Relaxed structures from a DFT study of interstitial H near the interface of HfO2/SiO2 on Si(001)

They can include metastable forms and reference structures, such as a clean host or a free molecule. Learned potentials proposed many of the starting structures, and made any amorphous part.

A periodic cell (H9Hf66O260Si244, net moment 1 μB), relaxed in HSE06:
579
Lattice="10.8885 10.8885 0 -10.8885 10.8885 0 1.0762 -0.3654 37.9438" pbc="T T T"
O 2.853 13.628 0.147
O -2.571 8.114 0.2
O -8.031 13.612 0.153
O -2.565 19.004 0.207
Si -1.43 9.269 0.255
Si -6.857 14.739 0.287
Si 4.031 14.751 0.277
Si -1.422 20.157 0.26
Si 1.596 1.73 0.419
Si 2.005 7.057 0.368
Si -6.785 9.395 0.425
Si 4.106 9.394 0.42
Si 1.598 12.626 0.414
Si 2.006 17.948 0.369
Si -3.695 6.979 0.484
Si -3.683 17.865 0.494
Si -1.709 3.574 0.613
Si -3.382 12.688 0.577
Si 7.507 12.687 0.573
Si -1.711 14.465 0.617
Si 0.24 8.153 1.534
Si 0.245 19.04 1.544
Si -8.06 10.946 1.623
Si 2.829 10.952 1.61
Si 5.673 13.686 1.643
Si 3.024 5.463 1.711
Si -5.256 8.199 1.743
Si 5.636 8.199 1.74
Si -2.407 10.906 1.711
Si 8.485 10.907 1.71
Si -5.216 13.672 1.66
Si 3.025 16.356 1.713
Si -2.592 5.388 1.781
Si -2.578 16.278 1.799
Si 0.103 2.764 1.852
Si 0.102 13.655 1.852
Si -1.122 6.8 2.966
Si -9.359 9.536 2.997
Si 1.524 9.543 2.982
Si -3.858 9.577 3.042
Si 7.034 9.578 3.038
Si -6.618 12.271 2.978
Si 4.27 12.292 2.952
Si -1.101 17.687 2.991
Si 1.558 4.163 3.061
Si -6.546 6.804 3.12
Si 4.339 6.807 3.114
Si 1.557 15.055 3.062
Si -1.103 1.293 3.187
Si -3.964 4.112 3.151
Si -1.106 12.184 3.186
Si -3.964 15 3.155
Si 5.629 10.949 4.345
Si -2.537 2.71 4.428
Si 0.182 5.494 4.401
Si -7.975 8.192 4.381
Si -2.487 8.168 4.358
Si 2.906 8.199 4.365
Si -5.259 10.92 4.381
Si -7.96 13.634 4.374
Si -2.541 13.6 4.432
Si 2.928 13.636 4.365
Si 0.211 16.382 4.436
Si -2.484 19.058 4.363
Si -5.245 5.47 4.528
Si 5.64 5.474 4.525
Si -10.63 10.838 4.492
Si 0.256 10.839 4.487
Si 1.527 6.856 5.727
Si 4.279 9.586 5.707
Si -1.153 4.093 5.761
Si 4.256 4.087 5.795
Si -3.829 6.836 5.794
Si 7.057 6.835 5.792
Si -6.6 9.543 5.755
Si -1.157 9.5 5.783
Si -9.277 12.261 5.782
Si -3.908 12.256 5.775
Si 1.605 12.268 5.774
Si 6.983 12.254 5.767
Si -1.158 14.983 5.766
Si 4.254 14.972 5.793
Si 1.571 17.734 5.774
Si -1.15 20.385 5.789
Si 0.221 2.731 7.124
Si 2.844 5.469 7.057
Si -5.223 8.191 7.13
Si 5.672 8.263 7.056
Si -2.525 10.888 7.106
Si 2.951 10.914 7.143
Si 8.367 10.887 7.104
Si -5.255 13.618 7.138
Si 0.213 13.619 7.123
Si 5.641 13.619 7.128
Si 2.913 16.36 7.128
Si -2.493 5.449 7.152
Si 0.202 8.162 7.151
Si -7.933 10.905 7.154
Si -2.494 16.343 7.16
Si 0.21 19.046 7.158
Si 4.044 7.077 8.211
Si -1.164 1.36 8.465
Si -3.883 4.08 8.485
Si 1.57 4.116 8.487
Si -6.588 6.807 8.481
Si -1.143 6.807 8.523
Si -9.311 9.525 8.491
Si -3.854 9.544 8.493
Si 7.03 9.548 8.493
Si 1.548 9.556 8.479
Si -1.16 12.241 8.467
Si -6.566 12.259 8.521
Si 4.316 12.268 8.508
Si -3.826 14.91 8.484
Si 1.565 15 8.48
Si -1.135 17.69 8.53
H 4.937 6.093 9.179
Si 2.968 2.779 9.831
Si -5.234 5.442 9.85
Si 0.161 10.873 9.82
Si 11.066 10.864 9.822
Si 8.355 13.593 9.842
Si 2.957 13.668 9.825
Si 0.213 5.441 9.872
Si -7.93 8.177 9.851
Si -2.517 8.173 9.87
Si 2.902 8.239 9.853
Si 8.373 8.169 9.864
Si -5.184 10.905 9.867
Si 5.698 10.914 9.855
Si -2.507 13.566 9.86
Si 0.219 16.325 9.881
Si -4.986 16.076 10.111
Si 1.576 1.371 11.067
Si 1.572 12.257 11.06
Si -1.194 4.078 11.183
Si -3.895 6.81 11.209
Si 1.599 6.807 11.201
Si -6.524 9.526 11.192
Si 4.37 9.528 11.183
Si -1.185 14.965 11.196
Si 1.595 17.703 11.211
Si 4.327 4.021 11.344
Si 7.063 6.814 11.277
Si -1.174 9.529 11.256
Si 9.713 9.528 11.255
Si -3.849 12.23 11.29
Si 7.035 12.242 11.273
Si 4.324 14.986 11.256
Si 0.185 2.648 12.42
Si -7.902 10.968 12.402
Si 2.98 10.964 12.389
Si 0.19 13.53 12.424
Si -2.542 5.456 12.559
Si 2.984 5.511 12.598
Si -5.201 8.17 12.626
Si 0.234 8.161 12.564
Si 5.689 8.171 12.626
Si 5.684 13.611 12.644
Si -2.493 16.341 12.614
Si 2.975 16.394 12.593
Si 0.233 19.055 12.575
Si -2.547 10.832 12.697
Si 8.338 10.842 12.683
Si -5.189 13.564 12.709
Si 1.546 4.033 13.694
Si -9.206 9.598 13.736
Si 1.681 9.593 13.73
Si 1.547 14.919 13.695
Si -1.146 6.806 13.914
Si -1.09 12.201 13.916
Si 4.291 12.193 13.916
Si 9.796 12.201 13.91
Si -6.629 6.907 14.039
Si 4.266 6.914 14.044
Si -6.594 12.161 13.964
Si -3.853 15 14.033
Si 7.022 15.003 14.007
Si -1.106 17.698 13.962
Si -3.878 9.461 14.149
Si 7.018 9.47 14.14
Si 0.056 5.168 15.05
Si 2.629 2.507 15.062
Si 0.574 11.062 15.148
Si 2.634 13.396 15.057
Si 0.088 16.051 15.084
Si 0.569 0.177 15.151
Si -2.155 2.959 15.168
Si -7.608 8.752 15.216
Si 3.291 8.772 15.209
Si 5.112 10.395 15.218
Si -2.137 13.847 15.187
Si -5.024 5.754 15.301
Si 5.87 5.761 15.309
Si -5.784 10.358 15.253
Si -2.636 7.829 15.454
Si 8.259 7.84 15.463
O 1.556 1.397 15.594
O -1.039 4.073 15.646
O 1.578 12.27 15.587
O -1.017 14.956 15.667
O -3.811 6.745 15.756
O 7.078 6.76 15.756
H 0.837 5.792 16.14
H 0.888 16.64 16.177
O 3.047 3.329 16.398
O 3.045 14.211 16.399
O 0.331 10.242 16.549
O -2.693 13.075 16.515
O 8.176 13.081 16.498
H 5.391 10.824 16.618
O 0.327 21.131 16.55
O 5.13 5.407 16.715
O 2.51 8.657 16.678
H -5.5 10.773 16.656
O 5.131 16.279 16.709
O 2.492 19.525 16.682
O -1.966 8.091 16.939
O -1.976 18.99 16.955
Si 1.302 9.363 17.524
Si 1.295 20.25 17.527
Si 2.588 3.389 17.946
Si 2.587 14.273 17.948
O -4.41 14.434 17.881
O 6.475 14.425 17.896
O -0.843 5.923 17.985
Si -3.021 13.611 18.004
Si 7.867 13.605 17.996
O -0.84 16.817 17.986
O 1.072 3.993 18.076
Si 5.32 4.644 18.116
O 1.07 14.877 18.086
Si 5.318 15.527 18.116
Si -1.087 7.511 18.183
O 0.351 8.248 18.206
Si -1.093 18.404 18.194
O 0.341 19.148 18.223
O -1.664 3.485 18.477
O -1.667 14.383 18.49
O 3.831 4.209 18.618
Si -0.386 4.503 18.638
O -8.222 12.797 18.562
O 2.667 12.792 18.561
O 3.829 15.095 18.619
Si -0.385 15.397 18.645
O -8.909 10.268 18.679
O 1.973 10.264 18.687
O -3.426 12.404 18.97
O 7.475 12.389 18.957
O -4.944 5.563 19.288
O 5.948 5.562 19.292
Si -8.823 11.655 19.514
Si 2.064 11.653 19.517
O -1.858 7.758 19.617
O -1.866 18.642 19.628
O 0.56 1.265 19.882
O 0.56 12.158 19.886
O -4.226 10.088 19.975
O 6.665 10.083 19.974
O -0.181 4.74 20.21
Si 7.533 11.441 20.249
O -0.179 15.64 20.216
Si -3.358 11.445 20.253
O -1.765 11.155 20.447
O 9.124 11.15 20.453
Si -4.514 5.194 20.807
Si -4.513 16.082 20.811
O -7.96 11.493 20.862
O 2.928 11.491 20.865
Si -0.499 1.037 21.054
O -3.074 4.542 21.094
Si -0.501 11.928 21.054
O -3.074 15.431 21.1
Si -1.69 7.995 21.215
Si -1.693 18.884 21.224
Hf -4.896 8.809 21.297
Hf 5.993 8.807 21.298
O -5.62 15.062 21.443
O 5.267 15.062 21.441
O -4.522 6.669 21.5
O 6.366 6.669 21.504
O -0.534 8.956 21.613
O -3.819 12.107 21.642
O 7.067 12.108 21.634
O -0.536 19.845 21.618
O 3.243 5.778 21.674
O 3.241 16.666 21.674
Hf -1.18 4.474 21.824
Hf -1.18 15.364 21.828
O -0.856 2.422 21.893
O -6.741 8.245 21.879
O 4.147 8.246 21.883
O -0.857 13.313 21.895
O -3.039 8.564 22.029
O 7.847 8.565 22.037
O -1.575 6.584 22.063
O -1.576 17.473 22.072
O 2.842 3.167 22.177
Si 3.878 4.387 22.201
O 1.553 7.721 22.154
O 2.842 14.056 22.177
Si 3.878 15.276 22.2
O 1.553 18.611 22.154
O 0.158 0.292 22.335
O 0.151 11.18 22.336
Si 3.012 7.207 22.375
Si 3.013 18.096 22.374
O -5.476 10.271 22.579
O 5.412 10.271 22.577
Hf -7.759 11.943 22.776
Hf 3.129 11.943 22.778
O 0.382 4.819 23.15
Hf 0.694 9.251 23.131
Hf 0.695 20.14 23.132
O 0.382 15.709 23.153
Hf -3.315 6.647 23.32
O -8.296 9.977 23.283
O 2.59 9.976 23.283
Hf -3.317 17.536 23.326
Hf -4.315 11.751 23.529
Hf 6.574 11.752 23.524
O -6.004 12.84 23.574
O 4.885 12.841 23.572
O 1.58 1.837 23.725
O 1.578 12.725 23.724
O -4.424 5.026 23.828
O -4.425 15.913 23.83
Hf -0.457 1.56 23.95
O 3.833 4.618 23.855
O -2.04 4.881 23.944
O 3.834 15.507 23.854
O -2.04 15.769 23.949
O 3.344 7.229 24.047
O -5.012 7.624 24.042
O 5.874 7.624 24.046
Hf -0.458 12.448 23.951
O -2.488 12.89 24.005
O 8.401 12.889 24.001
O 3.345 18.119 24.046
Hf -6.449 9.211 24.128
Hf 4.439 9.211 24.127
Hf 1.836 3.847 24.18
Hf 1.836 14.735 24.18
Hf -0.471 6.049 24.728
O 0.566 7.845 24.662
O -0.255 10.629 24.735
O 10.634 10.629 24.734
Hf -0.471 16.938 24.731
O 0.568 18.733 24.663
O -2.169 7.454 24.779
O -2.168 18.343 24.784
O -4.675 10.171 24.897
O 6.214 10.171 24.894
Hf 5.036 5.935 24.994
Hf -3.396 14.513 25.018
Hf 7.493 14.512 25.015
Hf 5.037 16.825 24.992
O -7.182 11.237 25.069
O 3.706 11.237 25.066
O 0.109 3.08 25.26
O 0.109 13.968 25.261
O 1.368 5.501 25.456
O -4.321 12.582 25.529
O 6.569 12.582 25.526
O 1.369 16.389 25.458
Hf -6.359 13.094 25.708
Hf 4.531 13.094 25.706
O 2.706 3.023 25.895
O 2.707 13.91 25.894
O -5.311 14.913 25.936
O 5.579 14.913 25.933
Hf 2.15 7.333 26.011
O -7.185 8.79 26.027
O 3.702 8.791 26.026
Hf 2.151 18.221 26.012
O -4.198 6.287 26.331
O 6.69 6.285 26.332
O 3.747 6.043 26.51
O -2.286 9.782 26.52
O 8.604 9.782 26.52
O 3.749 16.931 26.509
O -1.109 6.012 26.604
O -1.108 16.9 26.607
Hf -2.593 7.596 26.78
Hf 8.295 7.596 26.783
Hf -0.367 10.444 26.789
Hf 10.522 10.443 26.789
Hf -4.067 10.66 26.757
Hf 6.822 10.66 26.753
O 1.452 0.788 26.859
O -2.909 3.77 26.91
O 1.275 9.137 26.872
Hf -7.874 10.486 26.912
Hf 3.014 10.487 26.91
O 1.451 11.677 26.858
O -2.91 14.659 26.913
O 1.276 20.025 26.873
O -0.965 1.471 27.044
O -0.966 12.36 27.046
Hf 0.931 2.725 27.162
Hf 0.93 13.614 27.162
O -6.203 11.805 27.349
O 4.686 11.804 27.346
O -4.389 8.841 27.563
O 6.5 8.84 27.562
Hf -4.384 4.934 27.898
Hf -4.384 15.823 27.9
O -0.918 7.948 28.017
O -0.919 18.837 28.02
O 1.935 6.916 28.066
O 1.937 17.805 28.067
O -0.509 3.929 28.202
O -3.634 12.044 28.184
O 7.254 12.043 28.181
O -0.509 14.817 28.203
O 2.234 3.8 28.321
O 2.234 14.689 28.321
Hf -2.022 13.402 28.382
Hf 8.866 13.401 28.379
Hf 3.373 5.483 28.494
O -2.868 6.189 28.545
O -5.987 14.587 28.474
O 4.902 14.586 28.47
Hf 3.374 16.371 28.493
O -2.869 17.078 28.547
Hf -0.937 5.873 28.744
Hf -0.937 16.761 28.747
O -5.677 6.414 28.847
O 5.211 6.415 28.848
O -8.121 9.732 28.874
O 2.768 9.731 28.872
O -0.273 10.342 28.868
O 10.616 10.342 28.868
Hf 0.827 8.525 28.973
Hf 0.827 19.413 28.975
Hf -5.3 12.785 29.204
Hf 5.587 12.783 29.201
O 0.916 1.883 29.36
Hf -5.126 8.352 29.392
Hf 5.763 8.352 29.391
O 0.915 12.771 29.358
O -3.597 14.37 29.412
O 7.292 14.369 29.408
O 5.397 10.503 29.649
O -5.491 10.503 29.65
O -7.166 12.413 29.9
O 3.722 12.412 29.897
O 0.17 6.951 30.108
O 0.172 17.839 30.11
Hf 2.349 2.987 30.204
Hf 2.348 13.875 30.203
O -1.627 12.773 30.269
O 9.261 12.772 30.266
O 2.887 5.121 30.377
O -3.515 8.236 30.376
O 7.372 8.234 30.377
O 2.888 16.009 30.376
Hf -7.287 10.384 30.524
Hf 3.601 10.384 30.523
Hf -0.003 11.387 30.581
Hf 10.886 11.387 30.582
O -1.349 4.657 30.762
O -1.35 15.547 30.761
O -6.478 8.501 30.898
O 4.411 8.502 30.898
O 0.902 9.372 30.88
O 0.9 20.26 30.881
O -5.038 13.393 31.246
O 5.85 13.39 31.242
Hf -2.965 14.143 31.401
Hf 7.923 14.142 31.396
O 1.937 0.861 31.605
O 1.936 11.75 31.603
O 1.061 3.699 31.668
O 1.061 14.588 31.666
Si -3.176 8.423 31.941
Si 7.712 8.423 31.942
Si -0.307 4.507 31.976
Si -0.307 15.396 31.974
O 3.509 3.403 32.061
O -3.822 4.933 32.083
Hf 0.271 7.876 32.136
O 3.509 14.29 32.059
O -3.818 15.822 32.094
Hf 0.271 18.765 32.139
O -1.717 7.859 32.191
O -1.718 18.748 32.193
O 2.4 7.227 32.257
O -3.423 9.964 32.33
O 7.465 9.966 32.326
O -1.011 10.997 32.276
O 9.877 10.998 32.277
O 2.399 18.115 32.258
Hf 2.516 5.202 32.459
Si -6.064 13.496 32.513
Si 4.824 13.494 32.509
Hf 2.517 16.09 32.459
O 0.354 5.826 32.614
O -3.072 12.609 32.635
O 7.816 12.611 32.633
O 0.354 16.714 32.615
O -7.683 9.853 32.699
O 3.204 9.853 32.698
O -4.38 7.602 32.756
O 6.51 7.603 32.759
Si -2.477 11.15 32.93
Si 8.41 11.151 32.928
O -6.647 12.019 32.878
O 4.241 12.017 32.875
O 4.731 16.856 32.947
O 4.733 5.968 32.951
Hf -6.832 7.969 32.96
Hf 4.057 7.969 32.96
Si -8.155 11.374 32.994
Si 2.733 11.374 32.992
O -1.109 3.605 33.093
Si -4.509 5.953 33.093
Si 6.381 5.955 33.101
O -1.11 14.492 33.089
O 5.426 14.2 33.848
O 0.292 8.723 33.929
O -5.464 14.201 33.854
O 0.292 19.61 33.932
O 1.915 0.791 34.313
O 1.914 11.681 34.312
O 2.439 5.227 34.419
O 2.443 16.113 34.419
O -3.7 5.849 34.504
O -3.702 16.743 34.515
O -2.622 10.97 34.553
O 8.262 10.97 34.55
Si -0.901 14.335 34.747
Si -0.901 3.446 34.751
O 3.417 7.641 34.816
O 3.419 18.527 34.816
O 0.622 2.89 35.099
O 0.621 13.78 35.095
O -1.63 7.465 35.244
O 3.484 2.53 35.34
O -1.264 4.914 35.306
O -2.092 13.402 35.268
O 3.483 13.419 35.334
O 8.797 13.4 35.269
O -1.262 15.804 35.3
O -1.628 18.354 35.253
Si 2.445 6.478 35.438
Si -0.139 8.145 35.361
Si 1.953 12.844 35.45
Si -5.781 13.68 35.381
Si 5.107 13.684 35.376
Si 2.448 17.364 35.438
Si -0.136 19.032 35.365
Si 1.953 1.953 35.454
Si -2.41 6.067 35.477
O -4.687 12.464 35.519
O 6.202 12.469 35.522
Si -2.407 16.955 35.483
Si -3.075 12.141 35.566
Si 7.812 12.14 35.566
O 0.939 7.002 35.729
O 0.941 17.885 35.726
O -0.096 9.224 36.605
O -5.458 14.681 36.628
O 5.426 14.692 36.618
O -0.086 20.108 36.61
O 1.87 1.254 36.912
O 2.869 5.913 36.902
O 1.868 12.149 36.909
O 2.869 16.802 36.904
O -3.046 6.017 36.969
O -3.03 16.895 36.98
O -2.743 11.689 37.07
O 8.146 11.683 37.068
H -0.151 3.63 37.227
H -5.061 9.605 37.16
H 5.827 9.597 37.151
H -0.159 14.524 37.229
O -6.794 7.903 37.895
O 4.096 7.899 37.897
